Relaxed structures from a DFT study of these cases:
- Al on In's site with added H near the interface of amorphous HfO2 on amorphous In3GaZn2O8
- Al on In's site near the interface of amorphous HfO2 on amorphous In3GaZn2O8

They can include metastable forms and reference structures, such as a clean host or a free molecule. Learned potentials proposed many of the starting structures, and made any amorphous part.

A periodic cell (AlGa10Hf40In29O160Zn20, charge +2), relaxed in r2SCAN:
260
Lattice="11 0 0 0 11 0 0 0 26.6804" pbc="T T T"
O 4.347 5.715 0.341
In 1.728 9.225 0.258
O 5.081 10.984 0.508
Ga 0.838 4.064 0.739
O 3.475 8.236 0.739
O 10.516 5.379 0.921
In 9.631 1.813 0.95
Zn 5.094 1.857 1.054
O 0.406 7.77 1.136
O 6.996 5.278 1.442
Zn 6.911 7.369 1.426
O 7.422 9.634 1.486
O 8.857 7.322 1.6
In 9.619 9.373 1.797
In 1.895 0.931 1.948
O 0.587 2.59 1.911
O 0.708 10.195 1.904
O 1.944 5.026 1.988
In 4.878 9.483 1.954
In 3.665 6.487 2.123
Zn 7.228 0.407 2.256
In 8.882 5.245 2.336
O 3.579 2.14 2.371
Ga 0.733 6.431 2.404
O 9.239 0.388 2.486
O 6.405 2.251 2.53
Zn 5.913 4.1 2.472
O 9.136 3.18 2.761
O 5.398 7.588 2.778
O 3.146 10.4 2.925
Zn 3.02 3.764 3.245
O 2.115 7.301 3.32
O 4.588 4.998 3.501
O 5.806 10.687 3.54
O 10.519 5.88 3.676
In 1.559 9.229 3.683
Zn 4.28 0.867 3.777
O 10.283 9.071 3.906
Zn 7.748 2.411 3.964
In 10.984 3.374 3.957
O 7.901 5.612 4.246
O 0.684 1.266 4.256
In 9.964 0.105 4.519
In 5.805 6.564 4.662
In 9.271 7.357 4.675
O 1.873 3.839 4.783
O 7.319 8.073 4.928
O 8.031 0.678 4.956
In 6.662 9.931 5.306
O 3.543 1.371 5.44
O 9.789 3.625 5.636
O 7.058 3.086 5.685
O 3.873 6.903 5.687
O 1.884 9.289 5.745
Ga 8.097 4.633 5.848
In 2.658 5.225 6.101
In 1.575 1.233 6.173
O 6.338 5.503 6.385
O 4.773 9.707 6.359
O 10.713 0.044 6.548
Ga 3.38 8.466 6.503
O 9.963 7.909 6.577
Ga 4.298 0.439 6.841
In 7.663 1.424 6.95
Zn 5.506 3.608 6.886
Zn 0.366 9.185 6.954
O 7.479 10.349 7.202
O 1.008 5.487 7.317
O 5.592 1.594 7.41
O 3.815 4.274 7.515
O 8.837 5.283 7.468
In 10.58 3.945 7.633
O 2.761 0.361 7.838
O 0.881 2.27 7.919
Ga 9.212 7.003 7.935
O 9.108 2.3 8.112
Zn 6.434 6.065 8.189
O 2.834 8.113 8.267
In 10.408 0.597 8.573
Zn 1.561 6.645 8.713
O 6.343 4.105 8.829
O 7.633 7.538 8.798
O 0.56 9.674 8.906
In 7.011 9.688 9.07
Zn 2.196 2.018 9.316
O 10.554 6.989 9.316
Zn 5.44 1.379 9.4
In 2.768 9.913 9.421
In 4.302 4.552 9.552
O 4.996 10.444 9.559
O 7.301 1.185 9.718
In 8.027 3.353 9.739
O 9.057 10.037 9.709
O 10.056 4.236 9.799
O 5.282 6.464 9.832
O 4.03 2.531 9.89
Ga 10.354 8.748 10.067
O 2.548 5.843 10.242
O 10.499 1.084 10.573
O 2.398 0.536 10.673
Ga 9.809 5.877 10.802
In 7.017 7.085 11.024
O 6.634 9.116 11.143
O 1.667 3.02 11.152
O 8.021 5.292 11.203
In 3.809 7.221 11.179
In 8.533 0.564 11.264
O 9.201 7.717 11.316
O 3.503 9.185 11.418
O 0.767 8.585 11.48
Ga 5.127 10.155 11.538
In 10.623 2.981 11.569
O 8.512 2.688 11.75
Zn 0.974 0.432 11.925
In 3.601 1.992 11.921
O 4.021 4.195 12.047
In 1.981 4.842 12.095
O 5.455 0.913 12.234
O 10.837 5.224 12.208
O 0.32 9.615 12.504
O 5.387 6.79 12.575
Zn 8.023 4.179 12.914
O 10.821 1.477 13.138
O 2.416 6.73 13.1
O 8.267 10.623 13.068
Al 1.262 8.121 13.238
In 9.171 8.718 13.154
Ga 4.993 5.117 13.28
O 2.57 0.989 13.49
O 5.159 9.851 13.612
O 6.356 4.052 13.801
O 1.223 3.902 13.95
O 10.759 7.456 13.896
O 7.723 7.605 14.032
Zn 5.891 8.084 14.016
Hf 6.293 0.445 14.255
Zn 3.315 10.353 14.294
O 9.159 4.541 14.427
Hf 10.946 5.489 14.413
Zn 9.728 0.68 14.631
O 2.174 8.729 14.642
Hf 1.144 1.998 14.716
O 4.258 5.317 14.979
O 5.137 1.909 15.098
O 8.011 0.509 15.374
Hf 3.128 7.013 15.43
O 0.435 10.915 15.359
O 10.404 2.411 15.646
Zn 8.24 6.675 15.6
O 4.885 7.996 15.667
Hf 5.763 3.893 15.801
O 1.464 5.904 15.823
O 5.797 10.733 16.146
O 2.426 2.336 16.235
O 3.064 10.688 16.237
O 9.967 5.924 16.253
O 7.419 2.82 16.401
O 6.863 5.464 16.396
Hf 9.217 3.831 16.462
Hf 1.306 9.742 16.703
Hf 4.281 1.161 16.872
O 7.628 7.951 17.033
Hf 5.797 8.938 17.227
Hf 7.764 0.93 17.332
O 4.581 3.405 17.346
O 2.487 7.834 17.271
O 10.779 8.279 17.365
O 0.125 4.106 17.583
Hf 0.616 6.395 17.669
O 9.457 10.694 17.652
Hf 2.014 3.313 17.92
O 9.219 2.103 18.219
O 8.601 4.665 18.213
O 5.916 1.272 18.3
Hf 9.023 8.811 18.34
Hf 7.046 6.023 18.37
O 5.283 7.395 18.433
O 4.463 9.929 18.508
O 7.203 10.035 18.515
O 1.263 10.683 18.467
O 3.335 1.854 18.678
O 2.164 5.188 18.709
O 0.874 2.144 19.127
Hf 10.46 0.574 19.237
O 5.948 4.807 19.343
Hf 10.038 3.692 19.444
Hf 3.59 8.164 19.406
Hf 5.213 2.99 19.453
O 10.66 5.875 19.498
O 8.322 7.201 19.494
O 1.478 7.726 19.736
O 10.002 9.494 19.987
Hf 2.477 0.677 20.119
Hf 5.885 10.712 20.052
O 6.81 2.42 20.492
O 4.497 1.042 20.733
O 9.795 1.953 20.695
O 8.688 4.51 20.726
Hf 1.515 5.785 20.65
O 3.611 6.578 20.659
O 2.692 9.714 20.744
O 5.054 9.041 20.897
O 0.605 0.189 21.007
O 0.465 3.998 21.039
O 4.263 3.683 21.137
Hf 9.276 6.352 21.155
Hf 0.681 9.072 21.206
O 7.315 10.65 21.393
O 2.274 1.926 21.732
O 0.092 6.981 21.875
Hf 7.482 3.462 21.989
Hf 0.284 2.143 22.094
O 8.011 7.613 22.099
Hf 4.392 5.487 22.221
O 6.406 5.184 22.387
O 2.25 5.63 22.539
Hf 3.892 9.121 22.609
Hf 4.137 2.146 22.661
Hf 8.189 9.524 22.685
O 1.952 8.555 22.828
O 10.206 9.393 22.799
O 4.184 0.021 23.116
O 8.86 5.369 23.084
O 6.183 2.346 23.247
O 8.899 2.602 23.27
O 4.799 7.355 23.272
O 4.029 4.048 23.625
O 0.587 0.666 23.723
O 0.435 3.247 23.817
Hf 7.255 6.574 23.811
Hf 1.351 6.853 23.842
O 7.263 8.634 24.282
O 8.61 10.913 24.268
Hf 9.722 4.198 24.545
O 3.212 1.827 24.562
Hf 7.514 1.698 24.685
Hf 10.502 10.238 24.7
O 6.132 0.177 24.919
O 10.93 5.896 24.914
O 3.744 9.181 24.863
O 5.755 5.78 25.006
O 2.803 6.29 25.062
O 0.579 8.487 25.245
Hf 4.126 0.105 25.259
Hf 1.172 1.885 25.264
O 8.047 3.499 25.491
O 8.402 6.249 25.505
Hf 3.869 4.293 25.601
Hf 4.487 7.362 25.604
Hf 7.275 9.88 26.088
O 10.847 0.555 26.207
O 10.601 3.112 26.199
O 9.286 9.136 26.227
O 5.316 3.121 26.325
O 2.176 3.489 26.287
Zn 6.767 4.676 26.311
Hf 10.029 7.1 26.36
O 2.387 0.286 26.503
O 6.036 8.276 26.579
O 7.918 0.954 26.658

A periodic cell (AlGa10Hf40In29O160Zn20, charge -1, net moment 1 μB), relaxed in r2SCAN:
260
Lattice="11 0 0 0 11 0 0 0 26.6804" pbc="T T T"
O 4.345 5.73 0.314
In 1.733 9.243 0.277
O 5.088 10.981 0.496
Ga 0.825 4.074 0.745
O 3.492 8.251 0.719
O 10.499 5.383 0.896
In 9.62 1.817 0.96
Zn 5.117 1.851 1.078
O 0.423 7.757 1.114
O 7.002 5.281 1.434
Zn 6.912 7.379 1.422
O 7.421 9.662 1.484
O 8.859 7.336 1.553
In 9.634 9.371 1.818
O 0.585 2.592 1.899
O 0.725 10.178 1.922
In 1.88 0.934 2.02
O 1.946 5.037 1.98
In 4.879 9.498 1.973
In 3.682 6.488 2.112
In 8.893 5.267 2.342
Zn 7.26 0.373 2.396
O 3.59 2.139 2.39
Ga 0.754 6.451 2.416
O 9.265 0.384 2.495
O 6.433 2.236 2.536
Zn 5.96 4.093 2.508
O 9.148 3.193 2.744
O 5.407 7.594 2.761
O 3.153 10.397 2.955
Zn 3.038 3.774 3.272
O 2.146 7.323 3.3
O 4.606 5.006 3.479
O 5.804 10.666 3.585
O 10.528 5.899 3.67
Zn 4.292 0.87 3.811
In 1.586 9.23 3.777
O 10.304 9.052 3.913
Zn 7.796 2.433 3.979
In 10.996 3.373 3.977
O 7.903 5.607 4.236
O 0.716 1.259 4.261
In 9.996 0.082 4.567
In 5.802 6.57 4.675
In 9.292 7.354 4.743
O 1.883 3.858 4.794
O 8.049 0.673 4.941
O 7.324 8.072 4.904
In 6.679 9.916 5.374
O 3.556 1.347 5.472
O 9.792 3.632 5.643
O 7.077 3.088 5.678
O 3.893 6.882 5.736
O 1.913 9.183 5.843
Ga 8.104 4.652 5.863
In 1.589 1.274 6.223
In 2.653 5.215 6.177
O 6.348 5.493 6.379
O 4.793 9.68 6.409
O 10.767 0.033 6.58
O 9.95 7.974 6.617
Ga 3.424 8.414 6.631
Ga 4.311 0.416 6.883
Zn 5.524 3.577 6.867
In 7.692 1.428 6.951
Zn 0.401 9.171 7.065
O 7.572 10.349 7.223
O 5.627 1.565 7.411
O 8.861 5.351 7.44
O 1.005 5.52 7.361
O 3.837 4.191 7.497
In 10.573 3.97 7.669
O 2.773 0.357 7.865
O 0.889 2.3 7.936
Ga 9.214 7.073 8
O 9.126 2.296 8.115
Zn 6.438 6.061 8.182
O 2.925 8.064 8.425
In 10.381 0.532 8.619
O 6.375 4.065 8.805
O 7.596 7.555 8.795
Zn 1.46 6.64 8.865
O 0.637 9.686 8.996
In 7.141 9.704 9.123
O 10.521 7.008 9.334
Zn 5.481 1.354 9.417
Zn 2.135 2.042 9.389
In 4.354 4.466 9.546
In 2.782 9.963 9.482
O 5.065 10.423 9.545
O 7.344 1.145 9.735
In 8.043 3.329 9.769
O 10.035 4.242 9.804
O 5.283 6.437 9.782
O 9.176 9.991 9.808
O 4.032 2.455 9.899
O 2.632 5.618 10.133
Ga 10.664 8.731 10.402
O 10.498 1.166 10.565
O 2.323 0.54 10.745
Ga 9.787 5.89 10.809
In 3.631 7.324 10.816
In 6.964 7.074 11.03
O 1.336 7.797 11.148
O 1.654 3.016 11.161
O 7.968 5.271 11.186
O 6.711 9.123 11.187
In 8.594 0.551 11.297
O 9.192 7.647 11.344
O 3.602 9.24 11.438
Ga 5.204 10.164 11.532
In 10.624 3.001 11.631
O 8.503 2.685 11.787
Zn 0.832 0.277 11.926
In 3.555 1.961 11.943
In 1.989 4.857 12.038
O 4.011 4.12 12.069
O 5.451 0.93 12.237
O 10.808 5.17 12.196
O 10.978 9.554 12.265
O 5.194 6.836 12.481
Zn 8.043 4.217 12.912
Al 1.139 8.114 12.928
In 9.121 8.77 13.114
O 8.122 10.694 13.101
O 10.775 1.441 13.152
Ga 4.954 5.155 13.216
O 2.088 6.484 13.388
O 2.563 0.992 13.539
O 5.177 9.868 13.63
O 6.362 4.153 13.782
O 1.186 3.841 13.924
O 10.701 7.489 13.862
O 7.652 7.652 14.008
Zn 5.793 8.048 13.954
Hf 6.303 0.438 14.215
Zn 3.28 10.305 14.218
O 9.195 4.608 14.411
Hf 0.044 5.561 14.366
O 2.147 8.733 14.371
Zn 9.7 0.668 14.651
Hf 1.117 1.985 14.685
O 4.251 5.341 14.942
O 5.151 1.953 15.085
Hf 3.01 7.003 15.275
O 7.998 0.49 15.421
O 0.393 10.917 15.388
Zn 8.262 6.706 15.529
O 4.786 8 15.633
O 10.365 2.406 15.665
Hf 5.744 3.937 15.751
O 1.496 5.788 15.908
O 5.76 10.764 16.146
O 2.405 2.339 16.223
O 9.997 5.986 16.227
O 3.044 10.685 16.212
O 7.423 2.865 16.385
Hf 9.229 3.881 16.398
O 6.87 5.499 16.358
Hf 1.292 9.765 16.703
Hf 4.25 1.195 16.809
O 7.588 7.976 17.013
O 2.342 7.876 17.145
Hf 5.739 8.94 17.149
Hf 7.737 0.978 17.33
O 4.56 3.445 17.318
O 10.712 8.32 17.384
O 0.093 4.12 17.586
Hf 0.595 6.454 17.634
O 9.424 10.732 17.679
Hf 1.99 3.353 17.879
O 8.6 4.704 18.181
O 5.874 1.303 18.285
O 9.187 2.124 18.259
Hf 7.045 6.043 18.321
Hf 8.97 8.848 18.334
O 5.246 7.418 18.41
O 4.434 9.934 18.498
O 7.159 10.06 18.498
O 1.237 10.706 18.478
O 3.311 1.899 18.661
O 2.151 5.202 18.726
O 0.854 2.176 19.119
Hf 10.433 0.608 19.238
O 5.938 4.831 19.302
Hf 5.184 3.023 19.413
Hf 10.021 3.719 19.416
Hf 3.613 8.196 19.428
O 10.656 5.912 19.492
O 8.299 7.221 19.479
O 1.497 7.762 19.731
O 9.973 9.509 19.999
Hf 5.857 10.735 20.008
Hf 2.452 0.719 20.096
O 6.786 2.445 20.467
Hf 1.507 5.808 20.629
O 4.473 1.064 20.715
O 9.773 1.986 20.708
O 8.664 4.542 20.698
O 3.616 6.596 20.665
O 2.681 9.762 20.754
O 5.032 9.051 20.883
O 0.585 0.222 21.008
O 0.438 4.031 21.04
O 4.263 3.71 21.128
Hf 9.275 6.375 21.126
Hf 0.672 9.104 21.188
O 7.272 10.652 21.378
O 2.26 1.961 21.723
O 0.087 7.013 21.863
Hf 7.476 3.476 21.959
Hf 0.268 2.18 22.091
O 8.01 7.633 22.081
Hf 4.388 5.505 22.219
O 6.405 5.2 22.374
O 2.241 5.646 22.525
Hf 4.128 2.164 22.643
Hf 3.881 9.15 22.607
Hf 8.19 9.545 22.661
O 1.948 8.579 22.821
O 10.209 9.411 22.793
O 4.174 0.049 23.109
O 8.867 5.389 23.061
O 6.177 2.361 23.223
O 8.897 2.627 23.253
O 4.799 7.381 23.259
O 4.024 4.062 23.618
O 0.58 0.69 23.724
O 0.427 3.27 23.818
Hf 7.264 6.592 23.797
Hf 1.346 6.873 23.825
O 8.614 10.938 24.233
O 7.275 8.658 24.261
Hf 9.712 4.225 24.542
O 3.206 1.85 24.556
Hf 7.518 1.712 24.663
Hf 10.498 10.25 24.697
O 3.755 9.206 24.849
O 6.129 0.197 24.904
O 10.934 5.913 24.9
O 5.76 5.796 24.988
O 2.807 6.314 25.037
O 0.582 8.507 25.24
Hf 4.122 0.131 25.262
Hf 1.162 1.894 25.273
O 8.021 3.525 25.459
O 8.414 6.256 25.474
Hf 3.857 4.301 25.594
Hf 4.494 7.382 25.593
Hf 7.274 9.912 26.094
O 10.847 0.556 26.206
O 10.58 3.114 26.189
O 9.28 9.155 26.211
O 5.292 3.123 26.33
O 2.154 3.522 26.268
Zn 6.744 4.681 26.312
Hf 10.032 7.119 26.353
O 2.389 0.308 26.503
O 7.935 0.971 26.61
O 6.059 8.277 26.552

A periodic cell (AlGa10Hf40In29O160Zn20, charge +1, net moment 1 μB), relaxed in r2SCAN:
260
Lattice="11 0 0 0 11 0 0 0 26.6804" pbc="T T T"
O 4.341 5.707 0.331
In 1.73 9.223 0.262
O 5.086 10.968 0.492
Ga 0.831 4.06 0.735
O 3.479 8.229 0.727
In 9.621 1.809 0.948
O 10.503 5.369 0.903
Zn 5.098 1.841 1.055
O 0.413 7.751 1.12
O 6.991 5.269 1.434
Zn 6.909 7.361 1.42
O 7.419 9.634 1.478
O 8.856 7.317 1.575
In 9.619 9.364 1.798
O 0.575 2.584 1.894
O 0.708 10.179 1.898
In 1.878 0.926 1.976
O 1.939 5.017 1.985
In 4.875 9.478 1.955
In 3.667 6.475 2.12
Zn 7.237 0.385 2.306
In 8.88 5.243 2.331
O 3.576 2.133 2.364
Ga 0.737 6.428 2.403
O 9.244 0.379 2.479
O 6.406 2.235 2.525
Zn 5.921 4.088 2.482
O 9.13 3.176 2.746
O 5.4 7.58 2.763
O 3.146 10.392 2.922
Zn 3.022 3.753 3.256
O 2.12 7.299 3.311
O 4.586 4.99 3.493
O 5.801 10.669 3.546
O 10.519 5.869 3.667
In 1.562 9.224 3.701
Zn 4.285 0.864 3.775
O 10.286 9.058 3.899
Zn 7.752 2.415 3.964
In 10.978 3.372 3.952
O 0.697 1.256 4.231
O 7.896 5.605 4.235
In 9.973 0.096 4.522
In 5.804 6.563 4.66
In 9.276 7.349 4.689
O 1.869 3.817 4.793
O 8.033 0.674 4.945
O 7.32 8.067 4.922
In 6.667 9.923 5.322
O 3.553 1.373 5.435
O 9.785 3.627 5.634
O 7.055 3.085 5.678
O 3.88 6.899 5.687
Ga 8.093 4.635 5.846
O 1.896 9.268 5.759
In 2.653 5.225 6.101
In 1.581 1.275 6.165
O 6.339 5.499 6.382
O 4.781 9.705 6.378
O 10.732 0.059 6.544
Ga 3.394 8.455 6.522
O 9.967 7.924 6.584
Ga 4.298 0.441 6.84
In 7.669 1.428 6.942
Zn 5.503 3.606 6.881
Zn 0.375 9.197 6.96
O 7.499 10.352 7.207
O 1.005 5.499 7.318
O 5.596 1.593 7.411
O 3.807 4.26 7.511
O 8.838 5.294 7.465
In 10.579 3.955 7.633
O 2.763 0.379 7.841
O 0.883 2.286 7.925
Ga 9.218 7.012 7.94
O 9.108 2.308 8.115
Zn 6.445 6.068 8.183
O 2.856 8.111 8.295
In 10.411 0.606 8.572
Zn 1.559 6.654 8.717
O 6.343 4.111 8.826
O 7.636 7.544 8.804
O 0.568 9.681 8.916
In 7.015 9.694 9.074
Zn 2.205 2.027 9.314
O 10.559 6.995 9.326
Zn 5.441 1.384 9.395
In 2.77 9.928 9.422
In 4.302 4.556 9.541
O 4.995 10.449 9.573
O 7.299 1.191 9.726
In 8.023 3.355 9.74
O 9.06 10.042 9.722
O 10.055 4.244 9.806
O 5.288 6.468 9.823
O 4.035 2.537 9.899
Ga 10.36 8.755 10.074
O 2.547 5.85 10.255
O 10.501 1.088 10.578
O 2.401 0.547 10.681
Ga 9.811 5.883 10.808
In 7.018 7.09 11.018
In 3.818 7.248 11.139
O 1.667 3.028 11.164
O 8.021 5.297 11.214
O 6.635 9.122 11.158
In 8.532 0.568 11.267
O 9.202 7.722 11.324
O 3.499 9.2 11.446
O 0.765 8.59 11.501
Ga 5.13 10.165 11.543
In 10.624 2.987 11.565
O 8.514 2.692 11.76
Zn 0.969 0.436 11.92
In 3.602 1.997 11.927
O 4.017 4.189 12.066
In 1.986 4.853 12.102
O 10.84 5.237 12.22
O 5.46 0.919 12.251
O 0.319 9.626 12.524
O 5.37 6.797 12.57
Zn 8.028 4.187 12.915
O 10.823 1.482 13.144
O 8.256 10.636 13.08
O 2.39 6.724 13.161
In 9.158 8.726 13.155
Ga 4.993 5.124 13.278
Al 1.252 8.13 13.257
O 2.57 0.995 13.502
O 5.16 9.857 13.627
O 6.362 4.067 13.807
O 10.747 7.471 13.919
O 1.224 3.908 13.963
O 7.714 7.611 14.041
Zn 5.881 8.083 14.01
Hf 6.299 0.445 14.252
Zn 3.314 10.357 14.292
O 9.162 4.553 14.434
Hf 10.952 5.501 14.416
Zn 9.727 0.685 14.63
Hf 1.144 2.006 14.713
O 2.164 8.743 14.661
O 4.26 5.316 14.984
O 5.144 1.914 15.102
O 8.015 0.512 15.384
Hf 3.121 7.005 15.418
O 0.431 10.92 15.368
Zn 8.244 6.674 15.597
O 10.402 2.413 15.65
O 4.876 7.995 15.668
Hf 5.764 3.896 15.8
O 1.466 5.897 15.841
O 2.428 2.34 16.236
O 3.068 10.694 16.241
O 5.802 10.738 16.154
O 9.97 5.93 16.262
O 7.421 2.825 16.406
O 6.864 5.468 16.397
Hf 9.221 3.835 16.461
Hf 1.31 9.743 16.696
Hf 4.284 1.167 16.869
O 7.625 7.952 17.034
Hf 5.794 8.938 17.221
Hf 7.763 0.932 17.334
O 4.582 3.409 17.348
O 2.487 7.832 17.276
O 10.778 8.284 17.367
O 0.124 4.104 17.588
Hf 0.618 6.403 17.676
O 9.454 10.695 17.655
Hf 2.014 3.314 17.92
O 9.22 2.101 18.223
O 8.6 4.665 18.214
O 5.914 1.273 18.303
Hf 9.021 8.812 18.338
Hf 7.047 6.024 18.369
O 5.283 7.395 18.432
O 4.462 9.925 18.508
O 7.2 10.034 18.516
O 1.264 10.682 18.467
O 3.335 1.855 18.678
O 2.166 5.186 18.715
O 0.875 2.141 19.126
Hf 10.461 0.572 19.235
O 5.945 4.811 19.342
Hf 10.038 3.689 19.443
Hf 3.584 8.161 19.396
Hf 5.212 2.992 19.452
O 10.659 5.871 19.5
O 8.324 7.2 19.492
O 1.472 7.72 19.731
O 9.999 9.492 19.986
Hf 5.883 10.708 20.049
Hf 2.477 0.675 20.115
O 6.811 2.427 20.488
O 4.498 1.041 20.73
O 9.797 1.949 20.694
O 8.687 4.508 20.72
Hf 1.513 5.781 20.651
O 3.608 6.581 20.658
O 2.692 9.71 20.736
O 5.056 9.04 20.895
O 0.606 0.184 21.006
O 0.464 3.995 21.038
O 4.257 3.684 21.132
Hf 9.276 6.348 21.155
Hf 0.68 9.07 21.203
O 7.315 10.65 21.388
O 2.272 1.924 21.727
O 0.091 6.978 21.873
Hf 7.482 3.465 21.99
Hf 0.283 2.138 22.096
O 8.011 7.609 22.093
Hf 4.39 5.487 22.219
O 6.403 5.184 22.381
O 2.249 5.628 22.536
Hf 3.893 9.117 22.605
Hf 4.136 2.144 22.658
Hf 8.191 9.522 22.678
O 1.952 8.552 22.82
O 10.209 9.387 22.793
O 4.176 0.019 23.108
O 8.855 5.362 23.075
O 6.181 2.344 23.236
O 8.903 2.599 23.26
O 4.802 7.351 23.265
O 4.029 4.045 23.62
O 0.586 0.664 23.72
O 0.437 3.245 23.812
Hf 7.252 6.574 23.809
Hf 1.349 6.854 23.841
O 7.263 8.636 24.271
O 8.614 10.912 24.251
Hf 9.722 4.195 24.542
O 3.212 1.827 24.557
Hf 7.516 1.69 24.675
Hf 10.501 10.232 24.699
O 6.129 0.173 24.903
O 10.927 5.893 24.903
O 3.749 9.176 24.853
O 5.753 5.773 25
O 2.802 6.288 25.053
O 0.581 8.485 25.238
Hf 4.123 0.102 25.256
Hf 1.169 1.877 25.268
O 8.037 3.499 25.472
O 8.402 6.245 25.49
Hf 3.865 4.284 25.597
Hf 4.487 7.357 25.604
Hf 7.269 9.883 26.088
O 10.844 0.546 26.203
O 10.591 3.102 26.186
O 9.281 9.133 26.214
O 5.308 3.107 26.318
O 2.166 3.493 26.274
Zn 6.758 4.664 26.309
Hf 10.026 7.097 26.355
O 2.385 0.285 26.495
O 7.92 0.951 26.633
O 6.045 8.264 26.562
